Relaxed structures: amorphous SiO2/HfO2 with an oxide layer of 75% Ga and 25% Zr

Each slab has the added oxide between SiO2 below and HfO2 above. Learned potentials melted, quenched and relaxed it. DFT then relaxed only its middle, for up to 12 steps.

A slab (Ga6Hf24O109Si24Zr2), relaxed in r2SCAN:
165
Lattice="10.5 0 0 0 10.5 0 0 0 29" pbc="T T F"
O 6.88 1.986 5.393
O 9.453 3.037 5.382
O 0.9 5.006 5.486
O 8.8 5.603 5.607
O 7.811 8.13 5.628
O 8.746 0.333 5.766
O 3.539 5.602 5.784
O 6.226 5.941 5.886
O 4.389 0.881 6.045
Si 8.409 1.913 5.969
Si 9.922 4.499 6.002
O 1.839 7.519 5.997
O 4.967 3.49 6.091
Si 2.026 5.938 6.25
Si 7.684 6.596 6.229
Si 5.539 1.998 6.316
O 10.185 8.838 6.315
O 2.057 10.131 6.297
Si 4.941 5.082 6.402
Si 8.664 9.329 6.376
Si 1.22 8.806 6.739
Si 3.386 0.126 7.087
O 8.416 2.32 7.54
O 10.035 4.465 7.631
O 7.998 6.759 7.844
O 3.985 9.291 7.772
O 5.978 1.661 7.861
O 1.813 5.718 7.851
O 8.048 9.364 7.896
O 4.933 5.23 8.006
O 3.024 1.074 8.33
O 1.68 3.224 8.428
O 1.264 8.725 8.361
Si 0.859 4.606 8.545
O 5.887 7.891 8.555
Si 7.259 2.281 8.655
Si 7.469 8.053 8.696
Si 4.512 8.521 9.073
Si 2.814 2.387 9.21
O 4.211 3.165 9.27
O 6.778 3.713 9.267
Si 5.275 4.336 9.269
O 3.636 7.406 9.822
O 7.871 1.366 9.859
Si 0.677 9.04 9.874
O 10.01 10.227 9.89
O 0.505 4.976 10.03
O 4.76 9.688 10.191
O 7.738 7.788 10.27
O 0.347 7.549 10.435
O 5.111 5.376 10.489
Si 9.048 0.72 10.789
O 2.516 2.119 10.776
O 1.695 9.66 10.983
Si 0.806 6.136 11.121
Si 3.923 6.393 11.071
O 2.427 5.946 11.467
O 9.691 1.944 11.721
Si 4.656 9.875 11.788
Zr 6.843 7.029 11.903
O 8.429 10.268 11.934
O 4.692 3.344 12.015
Si 3.465 2.256 12.097
O 4.362 0.885 12.224
O 10.366 5.695 12.302
O 4.896 6.84 12.296
O 6.082 9.281 12.31
O 3.564 8.94 12.499
Si 1.99 9.289 12.546
O 7.424 5.314 12.935
Si 7.524 9.551 13.036
O 7.476 2.313 13.051
O 1.125 8.041 13.063
Si 9.081 2.209 13.24
O 7.979 7.995 13.193
O 2.535 2.657 13.333
Zr 6.08 3.682 13.328
Ga 9.227 5.338 13.571
O 1.81 10.461 13.634
O 9.697 1.071 14.216
O 9.429 3.58 14.208
O 7.339 10.269 14.427
O 4.886 3.573 14.822
O 9.803 6.547 14.837
Ga 0.614 7.886 14.768
Ga 3.033 3.489 14.893
Hf 0.99 0.721 15.228
O 2.206 4.984 15.473
O 10.348 9.445 15.617
O 7.562 2.097 15.904
Hf 8.539 0.024 15.953
O 2.089 2.257 15.952
O 1.79 7.592 16.136
Ga 9.039 3.192 16.269
Ga 8.728 6.923 16.259
O 7.813 5.319 16.361
O 7.913 8.517 16.495
O 10.033 1.544 16.677
Hf 1.477 5.572 17.13
O 1.61 0.126 17.257
O 10.402 4.024 17.337
O 4.81 0.717 17.412
Hf 6.391 1.909 17.547
O 10.23 6.945 17.465
O 7.405 0.153 17.684
O 5.285 3.733 17.67
Hf 1.49 8.709 17.835
Hf 1.335 2.156 17.921
O 5.85 7.16 17.858
Hf 6.66 5.228 18.017
Ga 6.902 8.862 18.127
O 7.865 3.292 18.226
O 2.408 3.996 18.176
O 2.659 6.704 18.357
O 3.14 9.075 18.897
Hf 4.19 0.264 19.197
Hf 4.326 7.352 19.214
O 2.875 1.799 19.27
Hf 4.052 3.558 19.261
Hf 9.487 3.926 19.303
O 8.131 5.605 19.293
Hf 9.509 7.24 19.363
O 8.111 8.486 19.352
O 0.462 8.683 19.549
O 5.501 1.986 19.65
O 0.161 2.289 19.562
O 5.519 9.104 19.605
O 0.248 5.45 19.729
O 5.14 5.408 19.659
O 4.317 0.237 21.366
O 9.566 0.235 21.363
O 4.315 3.735 21.367
O 9.565 3.73 21.358
O 4.315 7.235 21.366
O 9.563 7.233 21.359
O 1.596 0.234 21.557
O 6.846 0.239 21.561
O 1.595 3.736 21.554
O 6.844 3.737 21.56
O 1.595 7.234 21.558
O 6.845 7.238 21.566
Hf 0.481 1.984 21.84
Hf 5.73 1.988 21.85
Hf 0.482 5.483 21.841
Hf 0.483 8.984 21.842
Hf 5.733 8.989 21.849
Hf 5.733 5.487 21.851
Hf 3.068 0.234 22.949
Hf 8.32 0.237 22.949
Hf 3.066 3.734 22.949
Hf 8.32 3.734 22.947
Hf 3.069 7.234 22.951
Hf 8.322 7.235 22.95
O 4.366 1.984 23.326
O 9.618 1.985 23.319
O 4.367 5.486 23.325
O 9.618 5.483 23.316
O 4.367 8.984 23.322
O 9.618 8.98 23.318
O 1.923 1.987 23.366
O 7.175 1.988 23.374
O 1.923 5.484 23.371
O 7.177 5.485 23.377
O 1.924 8.985 23.372
O 7.176 8.991 23.376

A slab (Ga6Hf24O109Si24Zr2), relaxed in r2SCAN:
165
Lattice="10.5 0 0 0 10.5 0 0 0 29" pbc="T T F"
O 8.882 0.385 5.103
O 0.942 1.291 5.196
O 3.593 0.827 5.33
O 0.524 9.231 5.325
O 6.196 0.616 5.415
O 0.556 6.672 5.557
Si 10.387 0.167 5.683
O 2.601 3.229 5.838
Si 7.65 1.052 5.949
Si 2.325 1.642 5.939
O 7.774 2.646 5.896
O 9.667 4.363 6.054
O 2.803 8.039 6.062
O 5.389 7.23 6.245
Si 1.197 8.036 6.178
Si 4.857 0.524 6.314
O 7.023 5.058 6.319
O 4.294 5.002 6.65
Si 0.125 5.529 6.624
Si 8.195 3.984 6.675
Si 5.708 5.776 6.907
Si 4.173 8.086 6.923
O 4.696 9.592 7.015
Si 2.924 4.26 7.053
O 10.269 0.291 7.293
O 1.544 5.079 7.284
O 7.701 0.554 7.501
O 2.305 1.253 7.542
O 4.858 1.587 7.571
O 9.619 6.216 7.718
O 0.794 8.129 7.776
O 8.791 8.791 8.197
Si 8.999 10.402 8.203
O 8.339 3.732 8.272
Si 3.509 1.893 8.449
O 3.883 7.493 8.416
O 3.242 3.494 8.458
O 5.988 5.991 8.494
Si 9.894 7.629 8.454
Si 4.999 6.838 9.482
O 9.199 0.31 9.731
Si 7.903 4.044 9.815
O 3.427 1.422 10.004
O 8.224 5.62 9.972
O 10.001 7.524 10.054
O 6.398 3.787 10.307
O 6.009 7.884 10.331
O 4.268 5.865 10.514
O 1.082 2.484 10.708
O 9.03 3.3 10.747
O 6.922 1.148 10.927
Si 9.158 6.469 10.925
Si 8.358 0.469 11.081
Si 2.546 2.018 11.263
Ga 5.02 4.423 11.308
Si 10.214 2.613 11.604
O 10.203 5.623 11.732
Si 6.878 8.089 11.701
O 7.662 9.566 11.766
O 3.533 3.167 11.974
O 8.135 7.121 11.987
O 9.466 1.2 12.057
O 2.093 0.874 12.332
Zr 5.941 0.427 12.577
O 1.993 8.647 12.78
O 5.896 2.424 12.89
O 0.308 3.485 12.881
O 4.187 10.14 12.889
O 5.946 8.049 13.005
O 5.278 5.042 13.089
Si 0.292 5.095 13.109
O 1.677 5.928 13.245
Si 2.608 10.107 13.22
Si 1.84 7.423 13.867
Hf 4.359 3.373 14.063
Ga 5.813 6.543 14.064
O 7.088 0.579 14.212
Ga 7.249 2.478 14.168
O 9.813 5.429 14.389
O 8.936 2.667 14.576
O 0.466 7.721 14.72
O 3.942 1.629 14.847
O 2.106 10.277 14.794
O 3.076 7.519 14.868
O 7.432 6.425 14.975
O 2.927 4.252 15.075
Ga 9.1 7.237 15.138
O 9.208 9.242 15.175
O 6.061 3.25 15.365
Ga 9.518 4.009 15.586
Ga 7.863 10.342 15.701
O 5.083 6.289 15.766
Zr 0.569 9.461 16.008
O 6.674 9.171 16.325
Hf 3.353 0.845 16.523
O 0.6 4.029 16.455
Si 2.193 4.174 16.485
Hf 3.637 7.387 16.787
O 8.212 4.232 16.946
O 8.134 1.141 17.014
Hf 6.711 6.086 17.05
O 8.722 7.059 16.999
O 3.912 9.423 16.968
O 1.411 0.451 17.209
O 1.546 8.19 17.172
Hf 6.482 2.712 17.311
O 2.712 2.792 17.265
O 2.556 5.599 17.279
O 5.27 1.099 17.441
O 5.778 4.44 17.824
O 5.495 7.5 17.945
Hf 5.766 9.532 17.945
O 9.899 9.491 17.965
O 10.158 2.657 18.724
Hf 9.113 0.756 18.848
O 10.254 5.715 18.812
Hf 8.924 4.252 18.855
Hf 9.207 7.668 18.861
Hf 1.634 9.482 18.928
O 3.094 0.664 19.025
Hf 1.669 2.216 19.038
O 3.108 7.691 19.016
O 7.626 6.032 19.146
Hf 1.698 6.142 19.114
O 7.527 2.51 19.16
O 7.534 9.567 19.157
O 2.291 4.188 19.486
O 0.516 0.544 19.685
O 0.561 7.881 19.678
O 5.082 9.49 20.175
O 4.979 2.497 20.366
O 4.979 5.942 20.422
O 8.457 0.756 20.825
O 8.457 4.228 20.845
O 8.451 7.765 20.83
Hf 4.033 0.723 20.924
Hf 3.989 4.221 20.893
Hf 4.06 7.725 20.922
O 2.613 9.457 20.934
O 2.536 2.296 20.954
O 2.57 6.112 20.98
Hf 6.956 2.479 21.206
Hf 6.955 5.983 21.206
Hf 6.956 9.48 21.209
O 6.066 0.73 21.831
O 6.067 4.23 21.824
O 6.065 7.73 21.833
O 0.041 2.47 21.863
O 0.04 5.976 21.865
O 0.04 9.474 21.874
Hf 9.478 0.728 22.579
Hf 9.48 4.229 22.566
Hf 9.478 7.729 22.575
O 3.118 0.726 22.752
Hf 1.792 2.475 22.799
O 3.12 4.23 22.751
Hf 1.793 5.977 22.801
O 3.122 7.729 22.762
Hf 1.793 9.474 22.805
O 8.264 2.478 22.925
O 8.262 5.972 22.921
O 8.261 9.474 22.932
O 0.752 0.728 23.648
O 0.753 4.223 23.639
O 0.751 7.723 23.646

A slab (Ga6Hf24O109Si24Zr2), relaxed in r2SCAN:
165
Lattice="10.5 0 0 0 10.5 0 0 0 29" pbc="T T F"
O 8.595 2.858 5.297
O 0.786 3.398 5.473
O 10.207 0.818 5.561
O 5.875 2.416 5.619
O 2.65 5.409 5.636
O 3.262 2.797 5.772
O 3.583 8.041 5.845
O 1.741 9.798 5.838
Si 10.053 2.413 5.899
O 4.184 0.282 6.058
Si 7.246 3.088 6.198
Si 2.167 3.931 6.177
Si 4.482 1.883 6.303
O 9.866 8.601 6.256
O 5.073 6.066 6.41
Si 3.532 6.531 6.449
O 7.477 7.368 6.447
Si 3.209 9.513 6.433
Si 0.245 10.005 6.372
O 7.181 4.684 6.481
Si 6.567 6.095 6.984
Si 8.673 8.107 7.28
O 10.048 2.59 7.51
O 7.49 2.323 7.607
O 2.063 4.099 7.811
O 4.572 2.184 7.892
O 2.935 6.519 7.97
O 3.147 9.309 8.035
O 0.291 10.341 7.962
O 8.343 9.506 8.074
Si 8.811 2.454 8.53
O 8.938 7.068 8.549
O 6.499 6.269 8.605
Si 2.335 5.307 8.882
Si 9.527 10.202 8.972
O 4.957 0.11 9.419
O 9.008 1.144 9.445
Si 4.943 1.724 9.377
O 8.962 3.717 9.495
Si 3.722 9.568 9.523
Si 7.697 6.71 9.596
O 1.018 5.769 9.708
O 6.356 2.246 9.996
O 3.484 4.99 9.987
O 4.371 8.27 10.238
O 9.898 9.321 10.234
O 3.806 2.252 10.391
O 6.948 7.853 10.485
O 2.552 10.112 10.497
O 8.031 5.651 10.755
Si 8.801 4.252 11.002
Si 0.733 5.934 11.314
Si 5.516 7.766 11.253
Si 6.828 1.985 11.54
Si 3.613 5.324 11.578
O 7.366 0.464 11.684
O 10.216 4.69 11.703
O 0.086 7.348 11.707
O 7.946 3.144 11.845
O 4.89 6.353 11.808
Si 10.149 8.901 11.765
Si 3.926 2.364 12.009
O 2.174 5.911 12.059
Si 2.345 10.261 12.117
O 3.737 3.926 12.389
O 0.76 9.923 12.383
O 5.473 2.038 12.454
O 2.831 1.284 12.57
O 5.947 8.752 12.58
O 8.743 8.935 12.57
Si 7.37 9.762 12.774
O 3.207 9.161 12.878
Ga 4.452 8.725 14.075
O 7.293 10.346 14.224
O 4.472 7.18 14.926
O 8.092 3.49 15.039
O 9.364 6.053 15.142
Ga 9.714 4.266 15.228
O 4.684 10.14 15.283
O 4.401 3.602 15.409
O 0.888 3.66 15.528
Ga 6.534 10.351 15.849
Hf 6.345 3.575 15.992
Ga 2.705 3.893 16.004
O 6.445 1.566 16.526
Ga 3.614 7.003 16.499
O 6.734 5.458 16.609
Zr 8.426 6.971 16.578
O 6.945 8.695 16.569
O 2.439 5.618 16.658
O 2.552 8.553 16.721
Ga 3.629 10.046 16.77
O 9.729 8.193 17.652
O 2.394 0.313 17.889
O 2.445 3.285 17.879
O 9.572 5.764 17.909
O 4.606 7.036 18.148
O 4.934 10.302 18.111
O 5.167 3.525 18.164
O 7.581 3.5 18.171
Zr 1.061 5.113 18.244
O 10.39 0.197 18.282
O 10.395 3.337 18.275
Hf 1.029 8.922 18.261
O 7.495 0.016 18.417
O 7.394 7.014 18.48
Hf 1.116 1.789 18.642
Hf 6.527 1.786 18.618
Hf 6.425 5.223 18.675
O 1.555 7.022 18.745
Hf 6.447 8.789 18.669
Hf 3.775 3.495 19.669
Hf 9.156 6.997 19.689
Hf 3.738 0.037 19.812
Hf 9.037 3.591 19.765
O 2.574 5.086 19.767
Hf 3.411 7.006 19.814
O 2.572 8.943 19.782
Hf 9.026 10.482 19.797
O 2.627 1.784 20.024
O 7.961 1.823 20.04
O 5.166 1.709 20.147
O 7.856 5.234 20.097
O 7.92 8.739 20.085
O 5.045 5.272 20.19
O 10.429 5.258 20.218
O 5.089 8.78 20.226
O 10.432 8.754 20.159
O 10.444 1.764 20.289
O 4.006 0.008 21.874
O 9.256 0.014 21.868
O 4.002 3.512 21.872
O 9.251 3.513 21.869
O 4.005 7.012 21.875
O 9.254 7.005 21.872
O 1.281 0.007 22.07
O 6.533 0.008 22.061
O 1.28 3.508 22.075
O 6.529 3.508 22.062
O 1.281 7.002 22.073
O 6.531 7.009 22.063
Hf 0.167 1.757 22.356
Hf 5.415 1.757 22.353
Hf 0.165 5.255 22.362
Hf 5.415 5.258 22.352
Hf 0.168 8.755 22.355
Hf 5.415 8.758 22.356
Hf 2.752 0.005 23.46
Hf 8.003 0.008 23.451
Hf 2.753 3.506 23.461
Hf 7.999 3.507 23.453
Hf 2.753 7.004 23.462
Hf 8 7.007 23.454
O 4.046 1.757 23.826
O 9.294 1.76 23.825
O 4.049 5.258 23.828
O 9.294 5.257 23.833
O 4.046 8.76 23.831
O 9.294 8.761 23.822
O 1.604 1.756 23.886
O 6.852 1.758 23.879
O 1.606 5.255 23.892
O 6.853 5.258 23.877
O 1.604 8.754 23.885
O 6.854 8.758 23.88

A slab (Ga6Hf24O109Si24Zr2), relaxed in r2SCAN:
165
Lattice="10.5 0 0 0 10.5 0 0 0 29" pbc="T T F"
O 2.804 2.815 5.492
O 8.186 3.61 5.474
O 5.684 2.677 5.64
O 4.209 0.537 5.703
O 9.304 6.249 5.73
O 0.268 4.088 5.813
O 7.726 0.898 5.858
O 0.856 7.983 5.915
Si 4.201 2.12 6.065
Si 7.235 2.443 6.148
Si 9.264 4.665 6.147
O 6.186 9.282 6.136
O 3.549 8.567 6.223
O 8.827 8.846 6.157
Si 1.425 3.113 6.384
Si 9.853 7.605 6.466
Si 4.667 9.713 6.524
Si 7.643 9.903 6.549
O 0.707 1.694 6.778
Si 2.077 8.446 6.899
O 1.689 9.894 7.503
O 4.124 2.274 7.671
O 8.797 4.752 7.702
O 7.365 2.613 7.771
O 1.978 3.761 7.769
Si 0.971 0.713 8.061
O 2.145 7.383 8.131
O 10.065 7.369 8.093
O 4.688 10.034 8.113
O 7.71 10.076 8.16
Si 2.926 2.761 8.638
Si 7.881 3.848 8.688
O 10.11 0.345 8.823
O 1.993 1.491 9.068
Si 0.854 7.152 9.096
Si 8.612 0 9.404
O 6.919 4.725 9.625
Si 4.688 10.137 9.691
O 8.996 3.252 9.845
O 3.45 3.531 9.934
O 0.898 5.802 9.997
O 3.253 9.717 10.101
O 5.006 1.128 10.244
O 7.704 1.136 10.186
O 0.665 8.337 10.168
O 6.792 7.096 10.389
O 8.547 9.229 10.414
O 5.876 9.35 10.408
Si 7.417 5.707 10.844
O 8.993 5.941 10.926
Si 7.154 8.565 10.925
Ga 2.016 9.007 11.03
Si 6.361 1.521 11.055
O 0.234 1.567 11.302
Si 9.661 2.806 11.274
Si 0.017 5.623 11.37
O 5.923 3.015 11.454
Zr 3.968 3.396 11.799
O 0.027 4.068 11.822
O 3.167 5.226 12.231
O 2.997 7.986 12.277
O 2.63 2.099 12.43
O 6.95 5.327 12.363
O 6.589 0.784 12.518
Si 1.257 1.262 12.542
O 8.627 2.364 12.472
O 7.22 8.519 12.515
O 1.678 10.151 12.458
O 0.489 6.564 12.594
Si 3.367 6.576 12.998
Si 7.83 1.318 13.422
O 4.975 6.707 13.445
Si 6.029 5.411 13.665
O 5.106 4.101 13.832
Ga 2.388 9.004 13.809
O 8.588 10.378 13.939
O 0.52 1.328 13.97
Si 7.777 8.864 13.975
Ga 10.444 7.096 14.245
O 8.788 7.717 14.4
O 2.704 6.972 14.455
O 0.805 8.801 14.722
O 7.454 2.044 14.794
O 3.829 9.543 14.775
O 6.515 8.924 14.964
O 6.589 5.885 15.12
O 3.654 2.284 15.252
Hf 10.431 0.063 15.436
O 0.362 5.814 15.521
Zr 5.043 7.684 15.483
Ga 4.503 3.799 15.61
Hf 3.861 0.589 16.05
O 3.917 5.426 16.145
Hf 2.189 6.406 16.428
O 1.641 0.657 16.495
O 9.279 9.517 16.638
O 9.62 1.665 16.702
O 5.82 0.738 16.755
Hf 7.568 2.183 16.754
O 5.965 3.594 16.769
Ga 6.984 5.42 16.942
O 3.489 7.842 16.921
O 8.425 4.059 17.009
O 5.932 7.417 17.212
Ga 0.814 2.164 17.268
O 1.148 3.981 17.31
Hf 10.006 5.292 17.392
O 8.401 6.54 17.458
O 0.45 7.167 17.595
O 3.786 10.441 17.936
O 3.594 3.279 18.021
Hf 8.666 8.419 18.069
O 2.542 6.102 18.499
O 6.109 5.361 18.598
Hf 4.568 6.951 18.631
O 7.194 9.476 18.741
Hf 5.706 0.174 18.756
O 6.793 1.99 18.751
Hf 5.358 3.502 18.89
O 1.337 1.981 19.085
Hf 2.242 4.079 19.215
O 1.801 9.055 19.331
Hf 2.512 0.331 19.359
O 0.211 5.217 19.439
Hf 1.026 7.286 19.511
O 9.781 8.385 19.698
O 4.641 8.649 19.657
O 4.35 1.547 19.785
O 4.108 4.981 19.817
O 2.924 3.439 21.343
O 8.175 3.447 21.346
O 2.93 6.945 21.342
O 8.178 6.943 21.348
O 8.179 10.444 21.347
O 2.928 10.45 21.347
O 0.203 3.444 21.543
O 5.453 3.442 21.54
O 0.205 6.943 21.536
O 5.456 6.945 21.544
O 0.205 10.443 21.544
O 5.457 10.444 21.538
Hf 4.338 1.692 21.831
Hf 9.591 1.693 21.831
Hf 4.342 5.193 21.826
Hf 9.589 5.194 21.831
Hf 4.343 8.695 21.828
Hf 9.591 8.692 21.831
Hf 1.676 3.442 22.93
Hf 6.924 3.442 22.93
Hf 1.677 6.942 22.926
Hf 6.928 6.943 22.934
Hf 1.677 10.443 22.932
Hf 6.926 10.443 22.93
O 2.97 1.695 23.306
O 8.218 1.696 23.302
O 2.971 5.192 23.296
O 8.221 5.195 23.306
O 2.971 8.695 23.298
O 8.221 8.693 23.304
O 0.528 1.694 23.358
O 5.777 1.693 23.357
O 0.53 5.196 23.356
O 5.779 5.193 23.355
O 0.53 8.691 23.357
O 5.78 8.697 23.358

A slab (Ga6Hf24O109Si24Zr2), relaxed in r2SCAN:
165
Lattice="10.5 0 0 0 10.5 0 0 0 28" pbc="T T F"
O 7.322 1.73 5.033
O 6.641 9.567 5.113
O 9.236 10.458 5.142
O 7.495 7.1 5.299
O 0.609 8.67 5.258
O 7.77 4.581 5.351
O 1.306 0.767 5.502
Si 7.697 0.242 5.585
O 10.034 6.24 5.564
O 4.83 7.526 5.701
O 2.22 6.694 5.759
Si 6.352 8.117 5.845
Si 0.179 10.134 5.796
Si 7.357 3.101 5.94
Si 8.454 5.959 5.941
O 3.028 2.708 5.972
O 4.219 4.967 6.061
Si 0.727 7.261 6.059
Si 3.73 6.478 6.325
O 5.844 3.1 6.557
Si 1.938 1.7 6.674
Si 4.263 3.494 6.728
O 8.655 2.882 6.868
O 7.672 0.173 7.22
O 6.643 8.289 7.428
O 0.143 10.117 7.427
O 0.671 2.4 7.475
O 8.443 6.073 7.574
O 0.541 7.594 7.659
O 2.887 0.908 7.76
O 3.634 6.554 7.923
Si 9.725 2.888 8.056
Si 7.491 9.409 8.229
O 3.903 3.24 8.32
Si 0.024 8.908 8.507
O 10.012 4.357 8.69
O 8.912 8.802 8.731
Si 8.887 5.484 8.995
Si 3.279 1.899 9.075
O 9.543 1.882 9.314
O 1.812 5.846 9.544
Si 3.232 6.624 9.462
O 6.65 9.836 9.518
O 7.057 2.253 9.647
O 7.595 4.877 9.792
O 1.955 2.451 9.864
O 0.743 9.197 9.872
O 9.688 6.448 10.01
O 3.041 8.085 10.165
O 4.225 1.236 10.251
O 4.356 5.844 10.321
Si 8.414 1.651 10.408
Si 7.016 3.598 10.574
Si 0.62 5.976 10.631
Si 1.705 8.556 10.998
O 8.682 0.312 11.23
Si 1.611 3.291 11.2
Ga 7.198 9.715 11.214
O 5.643 3.848 11.317
O 0.502 4.493 11.261
O 8.183 2.887 11.621
O 2.993 3.983 11.649
Si 4.36 4.823 11.564
O 1.045 7.187 11.621
Si 4.711 0.896 11.792
O 6.357 0.866 12.053
O 1.81 9.65 12.141
O 0.912 2.226 12.2
O 6.865 8.261 12.168
O 4.405 9.847 12.243
O 4.039 1.847 12.907
O 4.533 5.553 12.97
Ga 5.401 8.403 13.143
Ga 7.589 1.716 13.265
Si 0.471 2.009 13.713
Hf 2.821 9.887 13.797
O 9.408 1.536 13.908
O 3.805 7.954 13.886
O 6.493 3.016 14.116
O 1.643 5.918 14.438
O 1.664 1.146 14.451
O 0.564 3.304 14.712
Hf 3.579 5.952 14.656
O 4.449 0.191 14.838
O 7.341 0.632 14.921
Zr 4.481 2.364 14.888
O 6.298 8.522 14.936
O 1.597 8.934 15.021
O 8.752 5.26 15.068
O 3.3 3.906 15.21
O 5.751 5.75 15.449
Hf 0.153 5.162 15.488
Zr 7.106 4.221 15.614
Ga 5.976 10.154 15.651
Ga 8.791 1.112 15.947
Ga 6.657 7.208 16.121
Si 1.696 8.084 16.339
Hf 1.506 2.296 16.422
O 0.057 0.93 16.499
O 8.47 2.869 16.529
O 3.143 7.249 16.477
O 3.369 1.573 16.567
O 5.569 3.111 16.607
O 0.46 6.995 16.566
O 0.371 3.955 17.189
O 8.187 7.302 17.152
O 5.565 10.459 17.426
O 8.491 0.099 17.576
O 5.679 7.251 17.741
O 1.559 9.043 17.673
O 7.224 4.758 18.015
Hf 3.532 0.372 18.236
Hf 0.004 0.117 18.431
O 1.731 1.221 18.351
Hf 8.964 3.546 18.364
Hf 3.778 7.073 18.467
Hf 5.641 3.56 18.572
Hf 0.254 7.04 18.635
O 1.991 6.282 18.721
Hf 6.949 0.234 18.853
O 7.222 2.305 18.936
Hf 7.34 7.034 18.877
O 4.494 1.842 19.136
O 4.553 5.272 19.119
O 9.418 5.572 19.119
O 3.952 8.988 19.13
O 9.747 1.875 19.167
O 9.909 8.805 19.184
O 7.246 8.884 19.405
O 0.507 0.142 20.793
O 5.756 0.142 20.782
O 0.506 3.64 20.79
O 5.754 3.645 20.783
O 0.507 7.146 20.788
O 5.755 7.141 20.781
O 3.228 0.146 20.975
O 8.481 0.143 20.983
O 3.225 3.643 20.974
O 8.479 3.644 20.982
O 3.229 7.144 20.982
O 8.478 7.146 20.977
Hf 4.345 1.895 21.262
Hf 9.596 1.894 21.274
Hf 4.342 5.393 21.264
Hf 9.592 5.396 21.268
Hf 4.345 8.895 21.262
Hf 9.597 8.893 21.273
Hf 1.763 0.142 22.374
Hf 7.008 0.142 22.369
Hf 1.758 3.641 22.372
Hf 7.006 3.643 22.369
Hf 1.758 7.143 22.373
Hf 7.005 7.143 22.367
O 5.712 1.896 22.736
O 0.461 5.397 22.741
O 5.708 5.394 22.739
O 0.467 8.892 22.748
O 5.713 8.894 22.737
O 0.464 1.894 22.75
O 2.908 1.893 22.791
O 8.153 1.893 22.795
O 2.903 5.389 22.793
O 8.151 5.396 22.792
O 2.909 8.896 22.792
O 8.155 8.891 22.796
